Relaxed structures: P63/mmc Ti2AlC(0001) on R-3c Al2O3(0001)

7 cells of Ti2AlC(0001) on 3 of Al2O3(0001), with [1-540] along [10-10]; the film is strained by +1.9% and +1.9% in the plane and −0.9% along its normal. The learned potential PET-MAD placed the film on the substrate, for up to three pairs of terminations. DFT then relaxed up to 6 Å on each side of the interface, with the rest of the substrate held and the rest of the film rigid, and the same atoms of each slab alone.

The strained slab of P63/mmc Ti2AlC(0001) alone (14 Al, 14 C and 28 Ti atoms), relaxed in r2SCAN+rVV10:
56
Lattice="0 8.2256 0 -7.1236 -4.1128 0 0 0 25.6" pbc="T T F"
Ti -4.407 -1.807 7.183
Ti -6.442 0.543 7.183
Ti -3.389 1.131 7.183
Ti -0.336 1.718 7.184
Ti -5.424 3.481 7.183
Ti -2.371 4.069 7.184
Ti -1.354 7.006 7.183
C -5.765 -2.98 8.265
C -4.747 -0.043 8.265
C -1.694 0.545 8.265
C -6.782 2.307 8.265
C -3.729 2.895 8.265
C -0.676 3.483 8.265
C -2.712 5.833 8.265
Ti -6.104 -1.216 9.432
Ti -3.051 -0.629 9.432
Ti -5.086 1.721 9.432
Ti -2.033 2.309 9.432
Ti -7.121 4.072 9.432
Ti -4.069 4.659 9.432
Ti -1.015 5.247 9.432
Al -4.414 -1.798 11.682
Al -6.449 0.553 11.682
Al -3.396 1.14 11.682
Al -0.343 1.728 11.682
Al -5.431 3.49 11.682
Al -2.378 4.078 11.682
Al -1.361 7.016 11.682
Ti -6.111 -1.21 13.908
Ti -3.058 -0.622 13.908
Ti -5.093 1.728 13.908
Ti -2.04 2.316 13.908
Ti -4.076 4.666 13.908
Ti -1.022 5.253 13.908
Ti -0.005 8.191 13.908
C -5.773 -2.972 15.042
C -4.755 -0.034 15.042
C -1.702 0.553 15.042
C -6.79 2.316 15.042
C -3.737 2.904 15.042
C -0.684 3.491 15.042
C -2.72 5.841 15.042
Ti -4.416 -1.796 16.19
Ti -6.451 0.554 16.19
Ti -3.398 1.141 16.19
Ti -0.345 1.729 16.19
Ti -5.434 3.491 16.19
Ti -2.381 4.079 16.19
Ti -1.363 7.017 16.19
Al -6.117 -1.208 18.401
Al -3.064 -0.621 18.401
Al -5.1 1.73 18.401
Al -2.047 2.317 18.401
Al -4.082 4.667 18.401
Al -1.029 5.255 18.401
Al -0.011 8.192 18.401

The interface (62 Al, 14 C, 72 O and 28 Ti atoms), relaxed in r2SCAN+rVV10:
176
Lattice="0 8.2256 0 -7.1236 -4.1128 0 0 0 43.2" pbc="T T F"
Al -2.374 -1.37 7.066
Al -4.748 2.742 7.066
Al 0.001 2.742 7.066
O -6.32 -2.845 7.259
O -4.053 -1.332 7.258
O -6.249 0.062 7.259
O -1.5 0.062 7.259
O -3.945 1.268 7.259
O -6.427 2.781 7.258
O -1.678 2.781 7.258
O -3.874 4.175 7.259
O -1.571 5.381 7.259
Al -2.374 1.37 8.141
Al -4.749 5.483 8.141
Al 0 5.483 8.141
Al -4.749 0 8.405
Al 0 0 8.405
Al -2.374 4.112 8.405
O -5.489 -1.463 9.405
O -3.112 0.089 9.405
O -5.646 1.371 9.406
O -0.896 1.371 9.406
O -3.115 2.649 9.405
O -5.486 4.202 9.405
O -0.737 4.202 9.405
O -3.271 5.484 9.406
O -0.74 6.762 9.405
Al -4.749 2.741 10.28
Al 0 2.741 10.28
Al -2.374 6.854 10.28
Al -4.749 -2.742 10.737
Al -2.375 1.371 10.737
Al 0 5.484 10.737
O -6.396 -2.631 11.583
O -3.829 -1.371 11.583
O -6.396 -0.111 11.583
O -1.647 -0.111 11.583
O -4.022 1.482 11.583
O -6.203 2.742 11.583
O -1.454 2.742 11.583
O -4.022 4.001 11.583
O -1.647 5.595 11.583
Al -4.749 0 12.421
Al 0 0 12.421
Al -2.374 4.113 12.421
Al -2.374 -1.371 12.903
Al -4.749 2.742 12.903
Al 0 2.742 12.903
O -5.476 -1.259 13.741
O -3.295 0 13.741
O -5.476 1.26 13.741
O -0.727 1.259 13.741
O -3.102 2.853 13.741
O -5.669 4.113 13.741
O -0.92 4.113 13.741
O -3.102 5.372 13.741
O -0.727 6.966 13.741
Al -4.749 -2.742 14.579
Al -2.374 1.371 14.579
Al 0 5.484 14.579
Al -4.749 0 15.062
Al 0 0 15.062
Al -2.374 4.113 15.062
O -6.203 -2.742 15.9
O -4.022 -1.482 15.9
O -6.396 0.111 15.9
O -1.647 0.111 15.9
O -3.829 1.371 15.9
O -6.396 2.63 15.9
O -1.647 2.631 15.9
O -4.022 4.224 15.9
O -1.454 5.484 15.9
Al -2.374 -1.371 16.738
Al -4.749 2.742 16.738
Al 0 2.742 16.738
Al -4.749 -2.742 17.221
Al -2.374 1.371 17.221
Al 0 5.484 17.221
O -5.669 -1.371 18.059
O -3.102 -0.111 18.059
O -5.476 1.482 18.059
O -0.727 1.482 18.059
O -3.295 2.742 18.059
O -5.476 4.001 18.059
O -0.727 4.001 18.059
O -3.102 5.595 18.059
O -0.92 6.855 18.059
Al -4.75 0 18.867
Al -2.374 4.113 18.862
Al -7.123 -4.111 18.956
Al -7.116 -1.375 19.377
Al -2.367 -1.366 19.376
Al -4.758 2.75 19.373
O -4.018 1.266 20.15
O -4.018 -1.27 20.161
O -6.208 0.007 20.163
O -1.638 2.809 20.191
O -3.865 4.136 20.195
O -1.601 5.404 20.2
O -6.405 -2.854 20.339
O -1.433 0.006 20.33
O -6.393 2.875 20.331
Al -2.449 1.386 21.117
Al -4.701 -2.696 21.165
Al -7.091 1.32 21.155
Al -4.742 0 21.428
Al -2.362 4.113 21.429
Al -7.109 -4.09 21.688
O -3.146 0.112 22.245
O -3.079 2.696 22.234
O -5.431 -1.419 22.276
O -5.624 1.321 22.268
O -0.785 4.196 22.255
O -3.217 5.442 22.256
O -5.515 4.219 22.718
O -0.685 6.845 22.743
O -0.81 1.328 22.819
Al -2.48 -1.352 22.866
Al -7.021 -1.239 22.92
Al -4.68 2.633 22.868
Al -1.293 1.308 24.747
Al -5.208 4.658 24.731
Al -0.458 6.527 24.758
Al -2.179 4.186 25.105
Al -3.336 -1.028 25.215
Al -6.304 -0.352 25.198
Al -4.221 1.847 25.212
Ti -6.64 -2.223 27.191
Ti -1.55 -0.436 27.208
Ti -2.548 2.472 27.221
Ti -5.645 3.076 27.206
Ti -0.544 4.876 27.226
Ti -3.615 5.408 27.212
Ti -4.618 0.144 27.272
C -6.985 -3.973 28.336
C -4.963 -1.639 28.369
C -2.904 0.723 28.379
C -5.976 1.327 28.381
C -0.863 3.084 28.357
C -3.936 3.643 28.353
C -1.919 6.023 28.362
Ti -3.254 -1.045 29.494
Ti -6.317 -0.458 29.497
Ti -1.206 1.314 29.484
Ti -4.273 1.907 29.498
Ti -2.241 4.247 29.484
Ti -5.295 4.826 29.484
Ti -0.213 6.61 29.489
Al -6.648 -2.214 31.756
Al -1.56 -0.451 31.756
Al -4.613 0.136 31.756
Al -2.578 2.486 31.756
Al -5.63 3.074 31.756
Al -0.542 4.837 31.756
Al -3.595 5.424 31.756
Ti -3.255 -1.042 33.995
Ti -6.308 -0.454 33.995
Ti -1.22 1.308 33.995
Ti -4.272 1.896 33.995
Ti -2.237 4.246 33.995
Ti -5.29 4.833 33.995
Ti -0.202 6.596 33.995
C -6.986 -3.98 35.133
C -4.951 -1.629 35.133
C -2.915 0.721 35.133
C -5.968 1.308 35.133
C -0.88 3.071 35.133
C -3.933 3.658 35.133
C -1.898 6.008 35.133
Ti -6.648 -2.216 36.245
Ti -1.56 -0.454 36.245
Ti -4.612 0.134 36.245
Ti -2.577 2.484 36.245
Ti -5.63 3.072 36.245
Ti -0.542 4.834 36.245
Ti -3.595 5.422 36.245

The strained slab of P63/mmc Ti2AlC(0001) alone (14 Al, 14 C and 28 Ti atoms), relaxed in r2SCAN+rVV10:
56
Lattice="0 8.2256 0 -7.1236 -4.1128 0 0 0 25.6" pbc="T T F"
Al -3.242 -1.01 7.177
Al -6.294 -0.423 7.177
Al -1.206 1.34 7.177
Al -4.259 1.928 7.177
Al -2.224 4.278 7.177
Al -5.277 4.865 7.177
Al -0.189 6.628 7.177
Ti -6.625 -2.18 9.372
Ti -1.536 -0.417 9.372
Ti -4.589 0.17 9.372
Ti -2.554 2.52 9.372
Ti -5.607 3.108 9.372
Ti -0.519 4.87 9.372
Ti -3.572 5.458 9.372
C -6.966 -3.947 10.524
C -4.931 -1.597 10.524
C -2.896 0.753 10.524
C -5.949 1.341 10.524
C -0.86 3.103 10.524
C -3.913 3.691 10.524
C -1.878 6.041 10.524
Ti -3.236 -1.012 11.647
Ti -6.289 -0.424 11.647
Ti -1.201 1.338 11.647
Ti -4.254 1.926 11.647
Ti -2.219 4.276 11.647
Ti -5.271 4.864 11.647
Ti -0.183 6.626 11.647
Al -6.628 -2.185 13.915
Al -1.54 -0.422 13.915
Al -4.593 0.165 13.915
Al -2.558 2.515 13.915
Al -5.611 3.103 13.915
Al -0.523 4.866 13.915
Al -3.575 5.453 13.915
Ti -3.235 -1.013 16.153
Ti -6.288 -0.425 16.153
Ti -1.2 1.337 16.153
Ti -4.253 1.925 16.153
Ti -2.218 4.275 16.153
Ti -5.27 4.862 16.153
Ti -0.182 6.625 16.153
C -6.966 -3.951 17.291
C -4.931 -1.601 17.291
C -2.896 0.75 17.291
C -5.949 1.337 17.291
C -0.86 3.1 17.291
C -3.913 3.687 17.291
C -1.878 6.037 17.291
Ti -6.628 -2.187 18.403
Ti -1.54 -0.425 18.403
Ti -4.593 0.163 18.403
Ti -2.557 2.513 18.403
Ti -5.61 3.101 18.403
Ti -0.522 4.863 18.403
Ti -3.575 5.451 18.403
